Relaxed structures from a DFT study of interstitial B at the (112)[1-10] symmetric tilt grain boundary in C11b MoSi2

They can include metastable forms and reference structures, such as a clean host or a free molecule. Learned potentials proposed many of the starting structures, and made any amorphous part.

A periodic cell (BMo56Si112), relaxed in r2SCAN with the first 20 atoms held:
169
Lattice="9.056 0 0 4.528 9.0347 0 0 0 28.2001" pbc="T T T"
Mo 1.132 0.516 0
Mo 5.66 0.516 0
Mo 5.66 5.033 0
Mo 10.188 5.033 0
Si 3.396 4.014 1.13
Si 7.924 4.014 1.13
Si 7.924 8.532 1.13
Si 12.452 8.532 1.13
Si 5.66 2.734 1.343
Si 10.188 2.734 1.343
Si 5.66 7.251 1.343
Si 10.188 7.251 1.343
Si 5.66 2.734 26.857
Si 10.188 2.734 26.857
Si 5.66 7.251 26.857
Si 10.188 7.251 26.857
Si 3.396 4.014 27.07
Si 7.924 4.014 27.07
Si 7.924 8.532 27.07
Si 12.452 8.532 27.07
Mo 3.396 1.69 2.204
Mo 7.923 1.69 2.204
Mo 3.395 6.207 2.204
Mo 7.923 6.207 2.204
Si 1.131 0.554 2.731
Si 5.659 0.554 2.735
Si 5.66 5.071 2.734
Si 10.187 5.072 2.735
Si 3.395 3.951 3.549
Si 7.924 8.468 3.549
Si 12.45 8.469 3.548
Si 7.923 3.951 3.551
Mo 5.659 2.817 4.092
Mo 10.187 2.817 4.09
Mo 5.659 7.333 4.09
Mo 10.187 7.334 4.092
Si 3.396 1.696 4.732
Si 7.922 1.697 4.734
Si 3.395 6.213 4.732
Si 7.923 6.212 4.734
Si 1.131 0.541 5.384
Si 5.659 0.544 5.398
Si 5.659 5.059 5.399
Si 10.186 5.06 5.399
Mo 3.393 3.947 6.087
Mo 7.923 3.948 6.09
Mo 7.922 8.465 6.087
Mo 12.45 8.466 6.082
Si 5.659 2.827 6.689
Si 10.186 2.826 6.683
Si 5.658 7.34 6.682
Si 10.185 7.343 6.685
Si 3.4 1.677 7.373
Si 7.926 1.678 7.385
Si 3.39 6.188 7.377
Si 7.918 6.191 7.382
Mo 1.131 0.557 7.995
Mo 5.66 0.562 8.013
Mo 5.657 5.073 8.013
Mo 10.18 5.071 8.018
Si 12.449 8.474 8.638
Si 3.399 3.946 8.66
Si 7.918 3.961 8.676
Si 7.929 8.475 8.66
Si 5.678 2.819 9.347
Si 10.188 2.813 9.332
Si 5.651 7.312 9.328
Si 10.164 7.318 9.328
Mo 3.403 1.701 10.002
Mo 7.934 1.665 10.031
Mo 3.389 6.196 9.988
Mo 7.906 6.212 10.016
Si 1.282 0.525 10.433
Si 5.631 0.571 10.537
Si 5.649 5.085 10.549
Si 10.172 5.063 10.548
Si 12.279 8.316 11.181
Si 3.366 3.959 11.347
Si 7.936 8.458 11.338
Si 7.914 3.97 11.361
B 8.963 0.646 11.948
Mo 5.658 2.841 11.891
Mo 10.157 2.782 11.887
Mo 10.162 7.321 11.887
Mo 5.62 7.406 11.892
Si 3.483 1.829 12.777
Si 3.373 6.304 12.801
Si 7.904 6.302 12.776
Si 5.65 0.481 12.982
Si 7.746 1.894 12.952
Si 10.165 4.992 12.986
Si 5.633 5.061 12.979
Si 1.503 0.522 13.14
Mo 3.406 4.036 14.097
Mo 7.898 4.05 14.119
Mo 8.049 8.512 14.09
Mo 12.419 8.561 14.095
Si 5.655 5.06 15.248
Si 10.195 5.054 15.245
Si 5.676 0.532 15.262
Si 0.977 0.569 15.279
Si 3.397 1.798 15.486
Si 7.902 1.823 15.514
Si 3.391 6.333 15.471
Si 7.931 6.328 15.484
Mo 5.661 2.856 16.322
Mo 10.183 2.858 16.327
Mo 5.659 7.375 16.319
Mo 10.193 7.367 16.317
Si 3.396 3.985 16.866
Si 7.926 3.993 16.881
Si 7.92 8.504 16.853
Si 12.449 8.495 16.879
Si 1.15 0.582 17.685
Si 5.656 0.581 17.683
Si 5.66 5.105 17.674
Si 10.188 5.103 17.676
Mo 3.397 1.722 18.199
Mo 7.924 1.721 18.207
Mo 3.397 6.239 18.2
Mo 7.924 6.241 18.202
Si 5.663 2.839 18.864
Si 10.188 2.839 18.866
Si 5.66 7.354 18.861
Si 10.189 7.353 18.864
Si 3.397 3.987 19.529
Si 7.924 3.988 19.532
Si 7.926 8.505 19.527
Si 12.454 8.505 19.532
Mo 1.133 0.584 20.202
Mo 5.66 0.583 20.2
Mo 5.66 5.1 20.199
Mo 10.189 5.101 20.2
Si 3.397 1.7 20.821
Si 7.925 1.7 20.823
Si 3.397 6.218 20.819
Si 7.924 6.218 20.82
Si 5.661 2.849 21.511
Si 10.189 2.849 21.512
Si 5.661 7.366 21.511
Si 10.189 7.366 21.511
Mo 3.397 3.968 22.12
Mo 7.925 3.968 22.121
Mo 7.925 8.485 22.121
Mo 12.453 8.485 22.121
Si 1.133 0.562 22.802
Si 5.66 0.562 22.801
Si 5.661 5.08 22.8
Si 10.189 5.08 22.801
Si 3.397 1.711 23.467
Si 7.925 1.711 23.467
Si 3.397 6.229 23.466
Si 7.925 6.229 23.467
Mo 5.661 2.829 24.116
Mo 10.189 2.829 24.117
Mo 5.661 7.346 24.116
Mo 10.189 7.346 24.116
Si 3.397 3.963 24.65
Si 7.925 8.48 24.65
Si 12.453 8.48 24.65
Si 7.925 3.963 24.65
Si 1.133 0.563 25.46
Si 5.66 0.563 25.46
Si 5.661 5.08 25.46
Si 10.189 5.08 25.46
Mo 3.397 1.695 26.003
Mo 7.925 1.695 26.003
Mo 3.397 6.212 26.003
Mo 7.925 6.213 26.003

A slab (BMo56Si112), relaxed in r2SCAN with the first 20 atoms held:
169
Lattice="9.056 0 0 4.528 9.0347 0 0 0 40.27" pbc="T T F"
Si 5.659 2.78 17.809
Si 10.187 2.78 17.809
Si 5.659 7.297 17.809
Si 10.187 7.297 17.809
Si 3.395 4.061 18.023
Si 7.923 4.061 18.023
Si 7.923 8.578 18.023
Si 12.451 8.578 18.023
Mo 1.131 0.563 19.155
Mo 5.659 0.563 19.155
Mo 5.659 5.081 19.155
Mo 10.187 5.081 19.155
Si 3.395 4.065 20.284
Si 7.923 4.065 20.284
Si 7.923 8.582 20.284
Si 12.451 8.582 20.284
Si 5.659 2.782 20.499
Si 10.187 2.782 20.499
Si 5.659 7.3 20.499
Si 10.187 7.3 20.499
Si 3.309 6.585 6.427
Si 7.824 2.087 6.513
Si 7.91 6.658 6.495
Si 3.378 1.903 6.551
B 4.544 5.215 7.154
Mo 10.141 2.759 7.28
Mo 5.631 2.917 7.308
Mo 5.631 7.293 7.339
Mo 10.169 7.363 7.282
Si 3.216 3.926 7.841
Si 7.959 3.984 7.898
Si 12.448 8.498 7.895
Si 7.891 8.553 7.872
Si 1.097 0.585 8.443
Si 5.66 0.638 8.367
Si 10.16 5.132 8.406
Si 5.851 5.081 8.616
Mo 3.384 1.744 9.186
Mo 7.91 1.732 9.189
Mo 3.402 6.237 9.156
Mo 7.936 6.263 9.186
Si 5.648 2.832 9.816
Si 10.177 2.842 9.804
Si 5.663 7.373 9.836
Si 10.203 7.387 9.78
Si 3.393 4.002 10.453
Si 7.938 3.99 10.477
Si 7.931 8.526 10.459
Si 12.444 8.515 10.464
Mo 1.126 0.599 11.133
Mo 5.658 0.601 11.129
Mo 5.664 5.118 11.146
Mo 10.191 5.125 11.117
Si 3.391 1.722 11.769
Si 7.921 1.724 11.766
Si 3.397 6.244 11.756
Si 7.931 6.25 11.766
Si 10.189 2.874 12.446
Si 10.188 7.39 12.443
Si 5.659 2.869 12.452
Si 5.661 7.387 12.46
Mo 3.396 4 13.069
Mo 7.924 4 13.071
Mo 7.924 8.515 13.071
Mo 12.453 8.515 13.069
Si 1.132 0.599 13.732
Si 5.66 0.598 13.726
Si 5.661 5.112 13.747
Si 10.188 5.117 13.726
Si 3.396 1.744 14.413
Si 7.924 1.744 14.412
Si 3.395 6.262 14.409
Si 7.926 6.262 14.412
Mo 5.66 2.866 15.063
Mo 10.188 2.868 15.061
Mo 5.66 7.385 15.065
Mo 10.188 7.385 15.059
Si 3.395 4.003 15.597
Si 7.925 4.002 15.599
Si 7.925 8.52 15.598
Si 12.451 8.519 15.598
Si 1.131 0.605 16.404
Si 5.66 0.604 16.403
Si 5.659 5.122 16.407
Si 10.188 5.123 16.401
Mo 3.396 1.739 16.953
Mo 7.923 1.739 16.953
Mo 3.395 6.256 16.953
Mo 7.924 6.256 16.954
Mo 3.395 1.741 21.354
Mo 7.923 1.741 21.354
Mo 3.395 6.258 21.354
Mo 7.923 6.258 21.354
Si 1.131 0.607 21.904
Si 5.659 0.607 21.904
Si 5.659 5.125 21.904
Si 10.187 5.124 21.903
Si 3.394 4.004 22.71
Si 7.923 4.004 22.71
Si 7.922 8.521 22.71
Si 12.451 8.521 22.71
Mo 5.658 2.869 23.244
Mo 10.186 2.869 23.244
Mo 5.658 7.386 23.244
Mo 10.186 7.386 23.244
Si 3.394 1.748 23.897
Si 7.922 1.748 23.897
Si 3.394 6.266 23.897
Si 7.922 6.266 23.897
Si 1.13 0.6 24.573
Si 5.658 0.6 24.573
Si 5.658 5.118 24.573
Si 10.186 5.118 24.573
Mo 3.394 4.002 25.239
Mo 7.922 4.002 25.239
Mo 7.922 8.519 25.239
Mo 12.45 8.519 25.239
Si 5.658 2.878 25.86
Si 10.186 2.878 25.86
Si 5.658 7.396 25.86
Si 10.186 7.396 25.86
Si 3.394 1.731 26.546
Si 7.922 1.731 26.546
Si 3.394 6.248 26.546
Si 7.922 6.248 26.546
Mo 1.13 0.611 27.175
Mo 5.658 0.611 27.175
Mo 5.658 5.128 27.175
Mo 10.186 5.128 27.175
Si 3.394 4.004 27.838
Si 7.922 4.004 27.838
Si 7.922 8.521 27.838
Si 12.45 8.521 27.838
Si 5.658 2.856 28.502
Si 10.186 2.856 28.502
Si 5.658 7.373 28.502
Si 10.186 7.373 28.502
Mo 3.394 1.734 29.139
Mo 7.922 1.734 29.139
Mo 3.394 6.252 29.139
Mo 7.922 6.252 29.139
Si 1.13 0.609 29.79
Si 5.658 0.609 29.79
Si 5.658 5.126 29.79
Si 10.186 5.126 29.79
Si 3.394 3.98 30.467
Si 7.922 3.98 30.467
Si 7.922 8.498 30.467
Si 12.45 8.498 30.467
Mo 5.658 2.865 31.075
Mo 10.186 2.865 31.075
Mo 5.658 7.383 31.075
Mo 10.186 7.383 31.075
Si 3.394 1.732 31.846
Si 7.922 1.732 31.846
Si 3.394 6.25 31.846
Si 7.922 6.25 31.846
Si 1.13 0.609 32.333
Si 5.658 0.609 32.333
Si 5.658 5.127 32.333
Si 10.186 5.127 32.333
Mo 3.394 3.944 32.977
Mo 7.922 3.944 32.977
Mo 7.922 8.461 32.977
Mo 12.45 8.461 32.977
Si 5.658 3.275 33.77
Si 10.186 3.275 33.77
Si 5.658 7.793 33.77
Si 10.186 7.793 33.77

A slab (BMo56Si112), relaxed in r2SCAN with the first 20 atoms held:
169
Lattice="9.056 0 0 4.528 9.0347 0 0 0 40.27" pbc="T T F"
Si 5.659 2.78 17.809
Si 10.187 2.78 17.809
Si 5.659 7.297 17.809
Si 10.187 7.297 17.809
Si 3.395 4.061 18.023
Si 7.923 4.061 18.023
Si 7.923 8.578 18.023
Si 12.451 8.578 18.023
Mo 1.131 0.563 19.155
Mo 5.659 0.563 19.155
Mo 5.659 5.081 19.155
Mo 10.187 5.081 19.155
Si 3.395 4.065 20.284
Si 7.923 4.065 20.284
Si 7.923 8.582 20.284
Si 12.451 8.582 20.284
Si 5.659 2.782 20.499
Si 10.187 2.782 20.499
Si 5.659 7.3 20.499
Si 10.187 7.3 20.499
Si 4.555 0.758 6.487
Si 7.949 2.092 6.525
Si 12.346 6.672 6.474
Si 7.868 6.442 6.558
B 3.353 2.338 6.832
Mo 10.256 2.821 7.285
Mo 5.603 7.29 7.293
Mo 10.121 7.419 7.282
Mo 5.653 2.841 7.355
Si 3.42 4.024 7.899
Si 7.924 4.027 7.854
Si 7.755 8.422 7.936
Si 12.453 8.529 7.879
Si 1.099 0.6 8.43
Si 10.185 5.135 8.384
Si 5.644 5.124 8.465
Si 5.764 0.582 8.572
Mo 3.404 1.717 9.142
Mo 7.921 1.743 9.175
Mo 7.913 6.245 9.195
Mo 3.373 6.254 9.186
Si 5.66 2.862 9.841
Si 10.203 2.863 9.785
Si 5.639 7.358 9.811
Si 10.175 7.355 9.797
Si 3.386 3.999 10.461
Si 7.933 4.003 10.46
Si 7.924 8.509 10.476
Si 12.453 8.51 10.465
Mo 1.133 0.608 11.116
Mo 5.657 0.603 11.139
Mo 5.653 5.118 11.138
Mo 10.186 5.113 11.131
Si 3.395 1.73 11.755
Si 7.926 1.728 11.766
Si 3.389 6.241 11.757
Si 7.92 6.234 11.771
Si 10.186 2.872 12.443
Si 5.657 7.389 12.45
Si 10.185 7.383 12.449
Si 5.659 2.869 12.46
Mo 3.397 3.995 13.069
Mo 7.921 3.994 13.072
Mo 7.921 8.516 13.069
Mo 12.449 8.515 13.069
Si 1.129 0.598 13.728
Si 5.658 0.594 13.742
Si 5.657 5.115 13.734
Si 10.187 5.113 13.725
Si 3.393 1.745 14.409
Si 7.923 1.744 14.412
Si 3.394 6.261 14.411
Si 7.923 6.261 14.413
Mo 5.658 2.866 15.066
Mo 10.186 2.866 15.06
Mo 5.658 7.384 15.061
Mo 10.186 7.383 15.062
Si 3.394 4.001 15.597
Si 7.923 4.001 15.598
Si 7.922 8.519 15.598
Si 12.451 8.518 15.597
Si 1.131 0.605 16.402
Si 5.659 0.604 16.406
Si 5.658 5.122 16.404
Si 10.187 5.121 16.403
Mo 3.394 1.739 16.953
Mo 7.923 1.739 16.953
Mo 3.394 6.256 16.953
Mo 7.923 6.256 16.953
Mo 3.395 1.741 21.354
Mo 7.923 1.741 21.354
Mo 3.395 6.258 21.354
Mo 7.923 6.258 21.354
Si 1.131 0.607 21.904
Si 5.659 0.607 21.904
Si 5.659 5.124 21.904
Si 10.187 5.124 21.904
Si 3.395 4.004 22.71
Si 7.923 4.004 22.71
Si 7.923 8.521 22.71
Si 12.451 8.521 22.71
Mo 5.659 2.869 23.244
Mo 10.187 2.868 23.244
Mo 5.659 7.386 23.244
Mo 10.187 7.386 23.244
Si 3.395 1.748 23.897
Si 7.923 1.748 23.897
Si 3.395 6.266 23.897
Si 7.923 6.266 23.897
Si 1.131 0.6 24.573
Si 5.659 0.6 24.573
Si 5.659 5.117 24.573
Si 10.187 5.117 24.573
Mo 3.395 4.001 25.239
Mo 7.923 4.001 25.239
Mo 7.923 8.519 25.239
Mo 12.451 8.519 25.239
Si 5.659 2.878 25.86
Si 10.187 2.878 25.86
Si 5.659 7.396 25.86
Si 10.187 7.396 25.86
Si 3.394 1.731 26.546
Si 7.923 1.731 26.546
Si 3.395 6.248 26.546
Si 7.923 6.248 26.546
Mo 1.131 0.611 27.175
Mo 5.659 0.611 27.175
Mo 5.659 5.128 27.175
Mo 10.187 5.128 27.175
Si 3.395 4.003 27.838
Si 7.923 4.003 27.838
Si 7.923 8.521 27.838
Si 12.451 8.521 27.838
Si 5.659 2.856 28.502
Si 10.187 2.856 28.502
Si 5.659 7.373 28.502
Si 10.187 7.373 28.502
Mo 3.395 1.734 29.139
Mo 7.923 1.734 29.139
Mo 3.395 6.251 29.139
Mo 7.923 6.251 29.139
Si 1.131 0.608 29.79
Si 5.659 0.608 29.79
Si 5.659 5.125 29.79
Si 10.187 5.125 29.79
Si 3.395 3.98 30.467
Si 7.923 3.98 30.467
Si 7.923 8.497 30.467
Si 12.451 8.497 30.467
Mo 5.659 2.865 31.074
Mo 10.187 2.865 31.074
Mo 5.659 7.382 31.074
Mo 10.187 7.382 31.074
Si 3.395 1.732 31.845
Si 7.923 1.732 31.845
Si 3.395 6.249 31.845
Si 7.923 6.249 31.845
Si 1.131 0.609 32.333
Si 5.659 0.609 32.333
Si 5.659 5.126 32.333
Si 10.187 5.126 32.333
Mo 3.395 3.943 32.977
Mo 7.923 3.943 32.977
Mo 7.923 8.461 32.977
Mo 12.451 8.461 32.977
Si 5.659 3.275 33.77
Si 10.187 3.275 33.77
Si 5.658 7.792 33.77
Si 10.186 7.792 33.77

A slab (BMo56Si112), relaxed in r2SCAN with the first 20 atoms held:
169
Lattice="9.056 0 0 4.528 9.0347 0 0 0 40.27" pbc="T T F"
Si 5.659 2.78 17.809
Si 10.187 2.78 17.809
Si 5.659 7.297 17.809
Si 10.187 7.297 17.809
Si 3.395 4.061 18.023
Si 7.923 4.061 18.023
Si 7.923 8.578 18.023
Si 12.451 8.578 18.023
Mo 1.131 0.563 19.155
Mo 5.659 0.563 19.155
Mo 5.659 5.081 19.155
Mo 10.187 5.081 19.155
Si 3.395 4.065 20.284
Si 7.923 4.065 20.284
Si 7.923 8.582 20.284
Si 12.451 8.582 20.284
Si 5.659 2.782 20.499
Si 10.187 2.782 20.499
Si 5.659 7.3 20.499
Si 10.187 7.3 20.499
Si 3.393 2.139 6.498
Si 7.921 2.139 6.498
Si 3.393 6.655 6.499
Si 7.921 6.655 6.499
Mo 5.657 2.81 7.292
Mo 10.185 2.81 7.292
Mo 5.657 7.327 7.292
Mo 10.185 7.327 7.292
Si 3.394 3.994 7.93
Si 7.922 3.994 7.93
Si 7.921 8.511 7.931
Si 12.45 8.511 7.931
Si 1.129 0.598 8.425
Si 5.657 0.598 8.425
Si 5.657 5.115 8.425
Si 10.185 5.115 8.425
Mo 3.393 1.732 9.191
Mo 7.921 1.732 9.191
Mo 3.394 6.25 9.191
Mo 7.922 6.25 9.191
Si 5.658 2.847 9.805
Si 10.186 2.847 9.805
Si 5.658 7.364 9.805
Si 10.186 7.364 9.805
Si 3.394 3.994 10.47
Si 7.922 3.994 10.47
Si 7.922 8.511 10.47
Si 12.45 8.511 10.47
Mo 1.13 0.602 11.131
Mo 5.658 0.602 11.131
Mo 5.658 5.119 11.131
Mo 10.186 5.119 11.131
Si 3.394 1.726 11.763
Si 7.922 1.726 11.763
Si 3.394 6.243 11.763
Si 7.922 6.243 11.763
Si 5.658 2.868 12.448
Si 10.186 2.868 12.448
Si 5.658 7.386 12.448
Si 10.186 7.386 12.448
Mo 3.394 3.997 13.074
Mo 7.922 3.997 13.074
Mo 7.922 8.515 13.074
Mo 12.45 8.515 13.074
Si 1.13 0.598 13.729
Si 5.658 0.598 13.729
Si 5.658 5.116 13.729
Si 10.186 5.116 13.729
Si 3.394 1.743 14.412
Si 7.922 1.743 14.412
Si 3.394 6.261 14.412
Si 7.922 6.261 14.412
Mo 5.658 2.867 15.064
Mo 10.186 2.867 15.064
Mo 5.658 7.384 15.064
Mo 10.186 7.384 15.064
Si 3.394 4.002 15.598
Si 7.922 4.002 15.598
Si 7.922 8.519 15.598
Si 12.45 8.519 15.598
Si 1.131 0.605 16.402
Si 5.659 0.605 16.402
Si 5.659 5.122 16.402
Si 10.186 5.122 16.402
Mo 3.395 1.739 16.956
Mo 7.923 1.739 16.956
Mo 3.395 6.256 16.955
Mo 7.923 6.256 16.955
Mo 3.395 1.74 21.356
Mo 7.923 1.74 21.356
Mo 3.395 6.258 21.356
Mo 7.923 6.258 21.356
Si 1.131 0.606 21.903
Si 5.659 0.606 21.903
Si 5.659 5.123 21.903
Si 10.187 5.124 21.902
Si 3.395 4.003 22.71
Si 7.922 4.003 22.71
Si 7.923 8.52 22.711
Si 12.451 8.52 22.711
Mo 5.659 2.867 23.248
Mo 10.187 2.867 23.247
Mo 5.659 7.384 23.247
Mo 10.187 7.385 23.246
Si 3.395 1.746 23.897
Si 7.922 1.746 23.897
Si 3.395 6.265 23.898
Si 7.923 6.265 23.898
Si 1.131 0.597 24.574
Si 5.659 0.599 24.576
Si 5.659 5.116 24.575
Si 10.187 5.116 24.571
Mo 3.395 4 25.242
Mo 7.922 4 25.242
Mo 7.923 8.517 25.241
Mo 12.45 8.517 25.241
Si 5.659 2.877 25.862
Si 10.186 2.877 25.854
Si 5.659 7.394 25.861
Si 10.187 7.396 25.861
Si 3.396 1.728 26.547
Si 7.921 1.728 26.548
Si 3.395 6.247 26.547
Si 7.923 6.247 26.547
Mo 1.131 0.607 27.176
Mo 5.659 0.61 27.18
Mo 5.659 5.127 27.18
Mo 10.187 5.128 27.177
Si 3.397 4.004 27.841
Si 7.92 4.004 27.841
Si 7.922 8.523 27.842
Si 12.451 8.523 27.842
Si 10.187 2.843 28.469
Si 5.659 2.855 28.511
Si 5.658 7.37 28.508
Si 10.187 7.377 28.502
Mo 3.388 1.735 29.145
Mo 7.93 1.735 29.145
Mo 3.395 6.251 29.146
Mo 7.922 6.251 29.146
Si 1.131 0.598 29.789
Si 5.659 0.614 29.804
Si 5.659 5.124 29.802
Si 10.187 5.13 29.767
Si 3.4 3.984 30.476
Si 7.917 3.985 30.476
Si 7.92 8.498 30.473
Si 12.454 8.498 30.473
Mo 5.659 2.868 31.08
Mo 10.187 2.874 31.083
Mo 5.659 7.377 31.09
Mo 10.187 7.381 31.074
Si 3.424 1.729 31.838
Si 7.894 1.73 31.838
Si 3.406 6.251 31.855
Si 7.911 6.251 31.856
Si 1.132 0.618 32.346
Si 10.187 5.17 32.309
Si 5.659 0.61 32.372
Si 5.658 5.117 32.361
Mo 3.305 3.94 33.006
Mo 8.013 3.94 33.005
Mo 7.925 8.475 32.979
Mo 12.45 8.476 32.979
B 10.185 3.24 33.176
Si 10.187 7.709 33.747
Si 5.659 3.277 33.786
Si 5.658 7.831 33.805
Si 10.189 4.484 34.675

A slab (BMo56Si112), relaxed in r2SCAN with the first 20 atoms held:
169
Lattice="9.056 0 0 4.528 9.0347 0 0 0 40.27" pbc="T T F"
Si 5.659 2.78 17.809
Si 10.187 2.78 17.809
Si 5.659 7.297 17.809
Si 10.187 7.297 17.809
Si 3.395 4.061 18.023
Si 7.923 4.061 18.023
Si 7.923 8.578 18.023
Si 12.451 8.578 18.023
Mo 1.131 0.563 19.155
Mo 5.659 0.563 19.155
Mo 5.659 5.081 19.155
Mo 10.187 5.081 19.155
Si 3.395 4.065 20.284
Si 7.923 4.065 20.284
Si 7.923 8.582 20.284
Si 12.451 8.582 20.284
Si 5.659 2.782 20.499
Si 10.187 2.782 20.499
Si 5.659 7.3 20.499
Si 10.187 7.3 20.499
Si 3.487 2.068 6.428
Si 7.941 2.141 6.495
Si 3.497 6.604 6.514
Si 7.945 6.421 6.551
B 2.251 0.698 7.154
Mo 5.682 2.846 7.282
Mo 10.22 2.777 7.34
Mo 10.238 7.278 7.28
Mo 5.691 7.434 7.307
Si 8.106 8.445 7.842
Si 3.403 3.981 7.896
Si 7.961 4.037 7.872
Si 12.419 8.502 7.898
Si 5.69 0.615 8.407
Si 10.226 5.103 8.442
Si 5.663 5.156 8.368
Si 0.943 0.564 8.615
Mo 3.392 1.721 9.157
Mo 7.915 1.746 9.186
Mo 3.412 6.25 9.189
Mo 7.938 6.262 9.186
Si 5.647 2.87 9.78
Si 10.188 2.856 9.836
Si 5.674 7.35 9.816
Si 10.202 7.36 9.804
Si 3.406 3.999 10.465
Si 7.919 4.01 10.459
Si 7.929 8.519 10.454
Si 12.44 8.508 10.477
Mo 1.13 0.601 11.146
Mo 5.659 0.608 11.117
Mo 5.664 5.119 11.129
Mo 10.196 5.117 11.133
Si 3.397 1.728 11.756
Si 7.919 1.733 11.766
Si 3.401 6.242 11.766
Si 7.93 6.24 11.769
Si 5.661 2.873 12.443
Si 10.188 7.392 12.446
Si 10.188 2.87 12.46
Si 5.663 7.387 12.452
Mo 3.396 3.998 13.069
Mo 7.926 3.998 13.071
Mo 7.925 8.518 13.069
Mo 12.453 8.518 13.071
Si 1.132 0.595 13.747
Si 5.661 0.6 13.726
Si 5.66 5.116 13.726
Si 10.188 5.117 13.732
Si 3.397 1.745 14.41
Si 7.923 1.745 14.412
Si 3.397 6.262 14.412
Si 7.924 6.262 14.413
Mo 5.66 2.868 15.06
Mo 10.188 2.868 15.065
Mo 5.66 7.384 15.063
Mo 10.188 7.385 15.061
Si 3.396 4.002 15.598
Si 7.923 4.002 15.598
Si 7.925 8.521 15.597
Si 12.451 8.52 15.599
Si 1.132 0.604 16.407
Si 5.66 0.605 16.401
Si 5.66 5.121 16.403
Si 10.188 5.122 16.404
Mo 3.397 1.739 16.953
Mo 7.923 1.739 16.954
Mo 3.396 6.257 16.953
Mo 7.924 6.256 16.953
Mo 3.395 1.741 21.354
Mo 7.923 1.741 21.354
Mo 3.395 6.259 21.354
Mo 7.923 6.259 21.354
Si 1.131 0.608 21.904
Si 5.659 0.608 21.904
Si 5.659 5.125 21.903
Si 10.187 5.125 21.903
Si 3.395 4.005 22.71
Si 7.923 4.005 22.71
Si 7.923 8.522 22.71
Si 12.451 8.522 22.71
Mo 5.659 2.87 23.244
Mo 10.187 2.87 23.244
Mo 5.659 7.387 23.244
Mo 10.187 7.387 23.244
Si 3.395 1.75 23.896
Si 7.923 1.75 23.897
Si 3.395 6.267 23.897
Si 7.923 6.267 23.897
Si 1.131 0.602 24.573
Si 5.659 0.602 24.573
Si 5.659 5.119 24.573
Si 10.187 5.119 24.573
Mo 3.395 4.003 25.238
Mo 7.923 4.003 25.238
Mo 7.923 8.52 25.238
Mo 12.451 8.52 25.238
Si 5.659 2.88 25.86
Si 10.187 2.88 25.86
Si 5.659 7.397 25.86
Si 10.187 7.397 25.86
Si 3.395 1.733 26.545
Si 7.923 1.733 26.545
Si 3.395 6.25 26.545
Si 7.923 6.25 26.545
Mo 1.131 0.613 27.175
Mo 5.659 0.613 27.175
Mo 5.659 5.13 27.175
Mo 10.187 5.13 27.175
Si 3.395 4.006 27.838
Si 7.923 4.006 27.838
Si 7.923 8.523 27.838
Si 12.451 8.523 27.838
Si 5.659 2.858 28.502
Si 10.187 2.858 28.502
Si 5.659 7.376 28.502
Si 10.187 7.376 28.502
Mo 3.395 1.737 29.139
Mo 7.923 1.737 29.139
Mo 3.395 6.254 29.139
Mo 7.923 6.254 29.139
Si 1.131 0.611 29.79
Si 5.659 0.611 29.79
Si 5.659 5.128 29.79
Si 10.187 5.128 29.79
Si 3.395 3.983 30.467
Si 7.923 3.983 30.467
Si 7.923 8.5 30.467
Si 12.451 8.5 30.467
Mo 5.659 2.868 31.074
Mo 10.187 2.868 31.074
Mo 5.659 7.385 31.074
Mo 10.187 7.385 31.074
Si 3.395 1.735 31.846
Si 7.923 1.735 31.846
Si 3.395 6.252 31.846
Si 7.923 6.252 31.846
Si 1.131 0.612 32.333
Si 5.659 0.612 32.333
Si 5.659 5.129 32.333
Si 10.187 5.129 32.333
Mo 3.395 3.947 32.977
Mo 7.923 3.947 32.977
Mo 7.923 8.464 32.977
Mo 12.451 8.464 32.977
Si 5.659 3.278 33.77
Si 10.187 3.278 33.77
Si 5.659 7.795 33.77
Si 10.187 7.795 33.77
